Relaxed structures from a DFT study of MeOH adsorbed on bare InP(110)

They can include metastable forms and reference structures, such as a clean host or a free molecule. Learned potentials proposed many of the starting structures, and made any amorphous part.

A slab (CH4In30OP30), relaxed in r2SCAN+rVV10 with the first 24 atoms held:
66
Lattice="12.4857 0 0 0 11.7716 0 0 0 26" pbc="T T F"
P 2.082 1.655 5
P 6.243 1.657 5.001
P 10.404 1.655 5
P 2.081 7.543 5.002
P 6.243 7.545 5.001
P 10.405 7.543 5.002
In 0 0.414 5.651
In 4.163 0.413 5.651
In 8.323 0.413 5.651
In 0 6.3 5.651
In 4.162 6.301 5.651
In 8.323 6.301 5.651
In 2.083 2.927 7.23
In 6.243 2.928 7.231
In 10.403 2.927 7.23
In 2.08 8.813 7.234
In 6.243 8.815 7.232
In 10.406 8.813 7.234
P 0 4.403 7.308
P 4.162 4.407 7.311
P 8.323 4.407 7.311
P 0 10.293 7.313
P 4.161 10.292 7.313
P 8.325 10.292 7.313
In 0.002 0.015 9.392
In 4.166 0.027 9.382
In 8.328 0.016 9.392
P 2.08 1.516 9.389
P 6.25 1.516 9.396
P 10.41 1.519 9.397
In 4.168 5.887 9.39
In 8.318 5.883 9.397
In 12.475 5.887 9.389
P 2.077 7.374 9.377
P 6.244 7.388 9.387
P 10.398 7.389 9.392
P 4.164 10.304 11.429
P 0.011 4.426 11.486
P 4.164 4.386 11.464
P 8.307 4.389 11.479
In 2.098 8.828 11.493
In 6.236 8.826 11.527
In 10.409 8.824 11.537
P 0.006 10.297 11.473
P 8.325 10.294 11.469
In 2.078 2.912 11.562
In 6.228 2.882 11.593
In 10.409 2.94 11.559
In 8.307 0.409 13.143
In 12.483 0.426 13.137
In 0.012 6.332 13.136
In 4.197 6.283 13.101
In 8.351 6.296 13.116
In 4.115 0.263 13.277
P 2.133 7.562 13.744
P 6.207 1.598 13.81
P 2.071 1.662 13.776
P 10.391 1.653 13.78
P 6.263 7.537 13.757
P 10.414 7.564 13.784
H 3.385 9.613 14.663
O 3.802 10.454 14.934
H 5.503 9.578 15.773
C 4.681 10.239 16.053
H 5.067 11.216 16.337
H 4.118 9.813 16.883

A slab (CH4In30OP30), relaxed in r2SCAN+rVV10 with the first 24 atoms held:
66
Lattice="12.4857 0 0 0 11.7716 0 0 0 26" pbc="T T F"
P 2.082 1.655 5
P 6.243 1.657 5.001
P 10.404 1.655 5
P 2.081 7.543 5.002
P 6.243 7.545 5.001
P 10.405 7.543 5.002
In 0 0.414 5.651
In 4.163 0.413 5.651
In 8.323 0.413 5.651
In 0 6.3 5.651
In 4.162 6.301 5.651
In 8.323 6.301 5.651
In 2.083 2.927 7.23
In 6.243 2.928 7.231
In 10.403 2.927 7.23
In 2.08 8.813 7.234
In 6.243 8.815 7.232
In 10.406 8.813 7.234
P 0 4.403 7.308
P 4.162 4.407 7.311
P 8.323 4.407 7.311
P 0 10.293 7.313
P 4.161 10.292 7.313
P 8.325 10.292 7.313
In 4.16 0.014 9.392
In 8.32 0.016 9.392
In 12.482 0.028 9.382
P 2.084 1.516 9.389
P 6.238 1.518 9.397
P 10.398 1.516 9.396
In 4.173 5.891 9.392
In 8.329 5.883 9.398
In 12.48 5.884 9.388
P 2.084 7.374 9.377
P 6.251 7.391 9.391
P 10.405 7.387 9.388
P -0.001 10.305 11.43
P -0.001 4.385 11.463
P 4.153 4.426 11.486
P 8.342 4.389 11.479
In 2.065 8.828 11.493
In 6.24 8.824 11.537
In 10.413 8.826 11.528
P 4.157 10.296 11.473
P 8.324 10.294 11.47
In 2.086 2.912 11.562
In 6.24 2.94 11.559
In 10.421 2.881 11.593
In 4.165 0.426 13.137
In 8.342 0.409 13.144
In 4.152 6.332 13.137
In 8.298 6.296 13.117
In 12.453 6.282 13.1
In 0.049 0.262 13.28
P 2.03 7.562 13.744
P 10.442 1.598 13.81
P 2.092 1.663 13.776
P 6.257 1.652 13.78
P 10.388 7.537 13.758
P 6.236 7.565 13.784
H 0.787 9.613 14.663
O 0.369 10.453 14.935
H 11.179 9.561 15.808
C 11.993 10.239 16.068
H 11.594 11.214 16.343
H 0.089 9.836 16.898

A slab (CH4In30OP30), relaxed in r2SCAN+rVV10 with the first 24 atoms held:
66
Lattice="12.4857 0 0 0 11.7716 0 0 0 26" pbc="T T F"
P 2.082 1.655 5
P 6.243 1.657 5.001
P 10.404 1.655 5
P 2.081 7.543 5.002
P 6.243 7.545 5.001
P 10.405 7.543 5.002
In 0 0.414 5.651
In 4.163 0.413 5.651
In 8.323 0.413 5.651
In 0 6.3 5.651
In 4.162 6.301 5.651
In 8.323 6.301 5.651
In 2.083 2.927 7.23
In 6.243 2.928 7.231
In 10.403 2.927 7.23
In 2.08 8.813 7.234
In 6.243 8.815 7.232
In 10.406 8.813 7.234
P 0 4.403 7.308
P 4.162 4.407 7.311
P 8.323 4.407 7.311
P 0 10.293 7.313
P 4.161 10.292 7.313
P 8.325 10.292 7.313
In 0.006 0.031 9.377
In 4.166 0.017 9.392
In 8.326 0.017 9.39
P 2.089 1.52 9.396
P 6.248 1.519 9.398
P 10.404 1.519 9.394
In 0.008 5.882 9.39
In 4.157 5.884 9.397
In 8.313 5.887 9.394
P 2.082 7.388 9.391
P 6.237 7.389 9.391
P 10.403 7.369 9.373
P 0.004 10.299 11.415
P 0.003 4.392 11.473
P 4.149 4.394 11.48
P 8.338 4.422 11.491
In 2.077 8.824 11.537
In 6.245 8.824 11.536
In 10.42 8.826 11.483
P 4.162 10.296 11.47
P 8.329 10.294 11.468
In 2.069 2.89 11.592
In 6.246 2.94 11.561
In 10.407 2.91 11.572
In 4.14 0.409 13.147
In 8.317 0.421 13.133
In 0.047 6.294 13.109
In 4.179 6.3 13.121
In 8.33 6.334 13.133
In 12.451 0.257 13.258
P 10.453 7.563 13.736
P 2.043 1.604 13.805
P 10.398 1.643 13.787
P 6.23 1.651 13.78
P 2.104 7.554 13.779
P 6.248 7.566 13.782
H 11.7 9.575 14.538
O 12.256 10.333 14.813
C 12.116 10.542 16.228
H 11.09 10.811 16.483
H 0.299 11.358 16.491
H 12.417 9.639 16.759
